Relaxed structures: Pnma BaI2(100) on Cmce Bi2TeO6(010)

1 cell of BaI2(100) on 2 of Bi2TeO6(010), with [010] along [100]; the film is strained by +1.5% and +0.5% in the plane and −0.9% along its normal. The learned potential PET-MAD placed the film on the substrate, for up to three pairs of terminations. DFT then relaxed up to 6 Å on each side of the interface, with the rest of the substrate held and the rest of the film rigid, and the same atoms of each slab alone.

The interface (10 Ba, 24 Bi, 20 I, 72 O and 12 Te atoms), relaxed in r2SCAN+rVV10:
138
Lattice="5.362 0 0 0 10.7465 0 0 0 60.48" pbc="T T F"
O 3.954 1.718 6.85
O 3.954 7.091 6.85
O 1.271 0.973 6.852
O 1.271 6.346 6.852
Bi 2.907 0.309 7.901
Bi 0.225 2.377 7.909
Bi 2.907 5.683 7.901
Bi 0.225 7.751 7.909
O 5.21 0.562 9.174
O 2.529 2.119 9.177
O 5.21 5.935 9.174
O 2.529 7.492 9.177
O 4.227 3.772 10.493
O 1.545 4.286 10.492
O 4.227 9.145 10.493
O 1.545 9.659 10.492
Te 5.325 0.004 10.983
Te 2.643 2.679 10.984
Te 5.325 5.378 10.983
Te 2.643 8.053 10.984
O 3.744 1.1 11.45
O 1.063 1.587 11.447
O 3.744 6.473 11.45
O 1.063 6.96 11.447
O 2.681 3.08 12.82
O 0 4.98 12.82
O 2.681 8.453 12.82
O 0 10.353 12.82
Bi 0 2.739 13.835
Bi 2.681 5.321 13.835
Bi 0 8.112 13.835
Bi 2.681 10.695 13.835
O 1.341 1.343 15.14
O 4.021 1.343 15.14
O 1.341 4.03 15.102
O 4.021 4.03 15.102
O 1.341 6.717 15.14
O 4.021 6.717 15.14
O 1.341 9.403 15.102
O 4.021 9.403 15.102
Bi 0 0.052 16.408
Bi 2.681 2.635 16.408
Bi 0 5.425 16.408
Bi 2.681 8.008 16.408
O 2.681 0.393 17.422
O 0 2.293 17.422
O 2.681 5.766 17.422
O 0 7.667 17.422
O 1.341 4.03 18.803
O 4.021 4.03 18.803
O 1.341 9.403 18.803
O 4.021 9.403 18.803
Te 2.681 0 19.244
Te 0 2.687 19.244
Te 2.681 5.373 19.244
Te 0 8.06 19.244
O 1.341 1.343 19.686
O 4.021 1.343 19.686
O 1.341 6.717 19.686
O 4.021 6.717 19.686
O 0 3.08 21.066
O 2.681 4.98 21.066
O 0 8.453 21.066
O 2.681 10.353 21.066
Bi 2.681 2.739 22.08
Bi 0 5.321 22.08
Bi 2.681 8.112 22.08
Bi 0 10.695 22.08
O 1.341 4.03 23.348
O 4.021 4.03 23.348
O 1.341 9.403 23.348
O 4.021 9.403 23.348
O 1.341 1.343 23.386
O 4.021 1.343 23.386
O 1.341 6.717 23.386
O 4.021 6.717 23.386
Bi 2.681 0.052 24.654
Bi 0 2.635 24.654
Bi 2.681 5.425 24.654
Bi 0 8.008 24.654
O 0 0.393 25.668
O 2.681 2.293 25.668
O 0 5.766 25.668
O 2.681 7.667 25.668
O 4.288 3.786 27.096
O 1.618 4.273 27.111
O 4.302 9.149 27.068
O 1.607 9.634 27.053
Te 2.717 2.663 27.511
Te 0.04 5.367 27.503
Te 2.716 8.064 27.497
Te 0.031 10.745 27.478
O 3.797 1.053 27.909
O 1.113 1.597 27.916
O 3.833 6.467 27.936
O 1.144 6.956 27.955
O 2.785 3.084 29.345
O 2.804 8.564 29.31
O 0.134 10.274 29.282
O 0.09 4.894 29.352
Bi 5.171 8.406 30.433
Bi 2.798 5.127 30.47
Bi 2.483 10.583 30.5
Bi 0.144 3.057 30.629
O 4.098 9.805 31.534
O 1.251 9.335 31.624
O 4.057 4.004 31.725
O 1.412 4.226 31.745
I 3.075 7.143 32.755
I 2.424 1.125 33.291
Ba 5.304 9.603 34.04
Ba 2.988 4.209 34.274
I 0.293 6.203 35.276
I 5.341 1.871 36.201
I 2.761 9.114 36.593
I 2.806 4.663 37.769
Ba 2.803 1.319 38.68
Ba 0.122 6.692 38.722
I 0.123 10.036 39.632
I 0.123 3.599 40.671
I 2.802 7.216 41.133
I 2.799 0.785 42.182
Ba 2.802 4.128 43.087
Ba 0.12 9.501 43.133
I 0.119 6.157 44.04
I 0.119 1.847 45.092
I 2.803 8.977 45.546
I 2.806 4.663 46.589
Ba 2.803 1.319 47.5
Ba 0.122 6.692 47.542
I 0.123 10.036 48.452
I 0.121 3.69 49.561
I 2.804 7.229 50.106
I 2.8 0.701 51.008
Ba 0.118 9.47 51.806
Ba 2.801 4.072 52.144
I 0.12 6.32 53.307
I 0.12 2.119 53.623

The strained slab of Pnma BaI2(100) alone (10 Ba and 20 I atoms), relaxed in r2SCAN+rVV10:
30
Lattice="5.362 0 0 0 10.7465 0 0 0 34.56" pbc="T T F"
I 2.807 7.432 6.785
I 2.804 0.917 7.142
Ba 0.124 9.408 8.247
Ba 2.808 4.094 8.557
I 0.126 6.037 9.387
I 0.125 1.817 10.314
I 2.808 8.995 10.851
I 2.81 4.628 11.934
Ba 2.808 1.284 12.846
Ba 0.127 6.657 12.887
I 0.128 10.001 13.797
I 0.128 3.564 14.836
I 2.807 7.181 15.299
I 2.804 0.75 16.347
Ba 2.807 4.093 17.252
Ba 0.125 9.466 17.298
I 0.124 6.122 18.205
I 0.124 1.812 19.257
I 2.808 8.942 19.711
I 2.81 4.628 20.754
Ba 2.808 1.284 21.666
Ba 0.127 6.657 21.707
I 0.128 10.001 22.617
I 0.126 3.655 23.726
I 2.809 7.194 24.271
I 2.804 0.666 25.174
Ba 0.123 9.435 25.972
Ba 2.806 4.037 26.31
I 0.124 6.285 27.472
I 0.125 2.084 27.788

The interface (10 Ba, 24 Bi, 20 I, 72 O and 12 Te atoms), relaxed in r2SCAN+rVV10:
138
Lattice="5.362 0 0 0 10.7465 0 0 0 60.48" pbc="T T F"
O 1.271 0.973 6.634
O 3.954 1.718 6.631
O 1.271 6.346 6.634
O 3.954 7.091 6.631
Bi 2.907 0.309 7.682
Bi 0.225 2.377 7.691
Bi 2.907 5.683 7.682
Bi 0.225 7.751 7.691
O 5.21 0.562 8.956
O 2.529 2.119 8.958
O 5.21 5.935 8.956
O 2.529 7.492 8.958
O 4.227 3.772 10.274
O 1.545 4.286 10.273
O 4.227 9.145 10.274
O 1.545 9.659 10.273
Te 5.325 0.004 10.765
Te 2.643 2.679 10.766
Te 5.325 5.378 10.765
Te 2.643 8.053 10.766
O 3.744 1.1 11.231
O 1.063 1.587 11.228
O 3.744 6.473 11.231
O 1.063 6.96 11.228
O 2.681 3.08 12.602
O 0 4.98 12.602
O 2.681 8.453 12.602
O 0 10.353 12.602
Bi 0 2.739 13.616
Bi 2.681 5.321 13.616
Bi 0 8.112 13.616
Bi 2.681 10.695 13.616
O 1.341 1.343 14.922
O 4.021 1.343 14.922
O 1.341 4.03 14.884
O 4.021 4.03 14.884
O 1.341 6.717 14.922
O 4.021 6.717 14.922
O 1.341 9.403 14.884
O 4.021 9.403 14.884
Bi 0 0.052 16.19
Bi 2.681 2.635 16.19
Bi 0 5.425 16.19
Bi 2.681 8.008 16.19
O 2.681 0.393 17.204
O 0 2.293 17.204
O 2.681 5.766 17.204
O 0 7.667 17.204
O 1.341 4.03 18.584
O 4.021 4.03 18.584
O 1.341 9.403 18.584
O 4.021 9.403 18.584
Te 2.681 0 19.026
Te 0 2.687 19.026
Te 2.681 5.373 19.026
Te 0 8.06 19.026
O 1.341 1.343 19.467
O 4.021 1.343 19.467
O 1.341 6.717 19.467
O 4.021 6.717 19.467
O 0 3.08 20.847
O 2.681 4.98 20.847
O 0 8.453 20.847
O 2.681 10.353 20.847
Bi 2.681 2.739 21.861
Bi 0 5.321 21.861
Bi 2.681 8.112 21.861
Bi 0 10.695 21.861
O 1.341 4.03 23.129
O 4.021 4.03 23.129
O 1.341 9.403 23.129
O 4.021 9.403 23.129
O 1.341 1.343 23.167
O 4.021 1.343 23.167
O 1.341 6.717 23.167
O 4.021 6.717 23.167
Bi 2.681 0.052 24.435
Bi 0 2.635 24.435
Bi 2.681 5.425 24.435
Bi 0 8.008 24.435
O 0 0.393 25.449
O 2.681 2.293 25.449
O 0 5.766 25.449
O 2.681 7.667 25.449
O 4.302 3.776 26.849
O 1.607 4.261 26.834
O 4.289 9.159 26.876
O 1.619 9.647 26.893
Te 2.717 2.691 27.278
Te 0.032 5.371 27.259
Te 2.717 8.037 27.292
Te 0.04 10.74 27.285
O 3.833 1.095 27.719
O 1.144 1.584 27.736
O 3.797 6.426 27.689
O 1.114 6.97 27.699
O 2.804 3.191 29.09
O 0.135 4.901 29.063
O 2.785 8.457 29.126
O 0.09 10.267 29.133
Bi 5.171 3.032 30.214
Bi 2.484 5.21 30.281
Bi 2.791 10.501 30.251
Bi 0.136 8.43 30.409
O 4.098 4.43 31.314
O 1.251 3.964 31.405
O 4.053 9.38 31.505
O 1.407 9.594 31.525
I 3.072 1.769 32.535
I 2.437 6.494 33.075
Ba 5.309 4.229 33.821
Ba 2.982 9.582 34.055
I 0.29 0.831 35.057
I 5.347 7.249 35.981
I 2.764 3.742 36.376
I 2.808 10.042 37.549
Ba 0.125 1.325 38.502
Ba 2.806 6.698 38.46
I 0.126 4.669 39.412
I 0.126 8.978 40.451
I 2.805 1.848 40.913
I 2.802 6.163 41.962
Ba 0.123 4.134 42.913
Ba 2.805 9.507 42.867
I 0.122 0.789 43.82
I 0.122 7.225 44.872
I 2.806 3.61 45.326
I 2.808 10.042 46.369
Ba 0.125 1.325 47.322
Ba 2.806 6.698 47.281
I 0.126 4.669 48.232
I 0.129 8.951 49.115
I 2.807 1.909 49.692
I 2.804 6.253 50.929
Ba 2.81 9.648 51.356
Ba 0.137 3.763 51.797
I 0.132 0.266 52.941
I 2.817 3.462 53.841

The strained slab of Pnma BaI2(100) alone (10 Ba and 20 I atoms), relaxed in r2SCAN+rVV10:
30
Lattice="5.362 0 0 0 10.7465 0 0 0 35.84" pbc="T T F"
I 0.139 8.83 6.969
I 2.821 5.622 7.891
Ba 2.82 9.1 9.009
Ba 0.139 4.237 9.435
I 0.138 0.85 9.89
I 0.138 7.251 11.121
I 2.82 3.547 11.697
I 2.82 10.019 12.579
Ba 0.137 1.302 13.532
Ba 2.817 6.675 13.491
I 0.138 4.646 14.442
I 0.138 8.955 15.481
I 2.817 1.826 15.944
I 2.814 6.141 16.992
Ba 0.135 4.111 17.943
Ba 2.817 9.485 17.898
I 0.134 0.767 18.85
I 0.134 7.203 19.902
I 2.817 3.587 20.356
I 2.82 10.019 21.399
Ba 2.817 6.675 22.311
Ba 0.137 1.302 22.353
I 0.138 4.646 23.262
I 0.141 8.929 24.145
I 2.819 1.886 24.722
I 2.816 6.231 25.959
Ba 2.822 9.625 26.386
Ba 0.148 3.741 26.827
I 0.144 0.243 27.971
I 2.828 3.439 28.871
